Relaxed crystal structures

ZrW2O8 (P213), relaxed in r2SCAN+rVV10:
{"group": "P2_13", "cell": {"a": 9.185}, "sites": [["Zr", "4a", 0.2517, 0.2517, 0.2517], ["W", "4a", 0.5912, 0.5912, 0.5912], ["W", "4a", 0.8492, 0.8492, 0.8492], ["O", "4a", 0.4834, 0.4834, 0.4834], ["O", "4a", 0.7402, 0.7402, 0.7402], ["O", "12b", 0.036, 0.8062, 0.8163], ["O", "12b", 0.0439, 0.3031, 0.1883]]}

Nb2MoO8 (P1), relaxed in r2SCAN+rVV10:
{"group": "P1", "cell": {"a": 3.845, "b": 3.964, "c": 10.262, "alpha": 89.58, "beta": 79.2, "gamma": 89.86}, "sites": [["Nb", "1a", 0, 0, 0], ["Nb", "1a", 0.3686, 0.1301, 0.2627], ["Mo", "1a", 0.2782, 0.1523, 0.6318], ["O", "1a", 0.1069, 0.0648, 0.8136], ["O", "1a", 0.2394, 0.5843, 0.6316], ["O", "1a", 0.2887, 0.0732, 0.4494], ["O", "1a", 0.3679, 0.5794, 0.2601], ["O", "1a", 0.476, 0.06, 0.0486], ["O", "1a", 0.7256, 0.0929, 0.6316], ["O", "1a", 0.8935, 0.0706, 0.2136], ["O", "1a", 0.9977, 0.5512, 0.0017]]}

Rb2Mo(O2)4 (P21/c), relaxed in r2SCAN+rVV10:
{"group": "P2_1/c", "cell": {"a": 6.842, "b": 8.476, "c": 13.104, "beta": 116.53}, "sites": [["Rb", "4e", 0.0087, 0.0221, 0.2686], ["Rb", "4e", 0.3455, 0.1873, 0.092], ["Mo", "4e", 0.3183, 0.7199, 0.085], ["O", "4e", 0.075, 0.6993, 0.6106], ["O", "4e", 0.1431, 0.7408, 0.9188], ["O", "4e", 0.2032, 0.5061, 0.0786], ["O", "4e", 0.279, 0.6197, 0.4691], ["O", "4e", 0.2841, 0.625, 0.6865], ["O", "4e", 0.3621, 0.5498, 0.1938], ["O", "4e", 0.3654, 0.2353, 0.84], ["O", "4e", 0.4255, 0.142, 0.4277]]}

Cs2W(O2)4 (P21/c), relaxed in r2SCAN+rVV10:
{"group": "P2_1/c", "cell": {"a": 6.99, "b": 8.836, "c": 13.843, "beta": 116.84}, "sites": [["Cs", "4e", 0.0082, 0.019, 0.2663], ["Cs", "4e", 0.3473, 0.1833, 0.0949], ["W", "4e", 0.3173, 0.7147, 0.0835], ["O", "4e", 0.081, 0.709, 0.611], ["O", "4e", 0.1412, 0.7371, 0.9265], ["O", "4e", 0.2046, 0.5101, 0.0727], ["O", "4e", 0.2686, 0.6248, 0.4754], ["O", "4e", 0.2921, 0.6421, 0.6847], ["O", "4e", 0.3662, 0.5459, 0.1847], ["O", "4e", 0.3748, 0.239, 0.8469], ["O", "4e", 0.4335, 0.1453, 0.4336]]}

Rb2W(O2)4 (P21/c), relaxed in r2SCAN+rVV10:
{"group": "P2_1/c", "cell": {"a": 6.851, "b": 8.459, "c": 13.129, "beta": 116.45}, "sites": [["Rb", "4e", 0.0084, 0.0235, 0.266], ["Rb", "4e", 0.3454, 0.1884, 0.091], ["W", "4e", 0.3186, 0.7186, 0.0857], ["O", "4e", 0.0738, 0.6984, 0.6101], ["O", "4e", 0.1451, 0.7368, 0.9204], ["O", "4e", 0.2009, 0.506, 0.0787], ["O", "4e", 0.2804, 0.6203, 0.4693], ["O", "4e", 0.2864, 0.6243, 0.6861], ["O", "4e", 0.361, 0.5488, 0.1957], ["O", "4e", 0.3673, 0.2365, 0.839], ["O", "4e", 0.425, 0.1387, 0.4274]]}
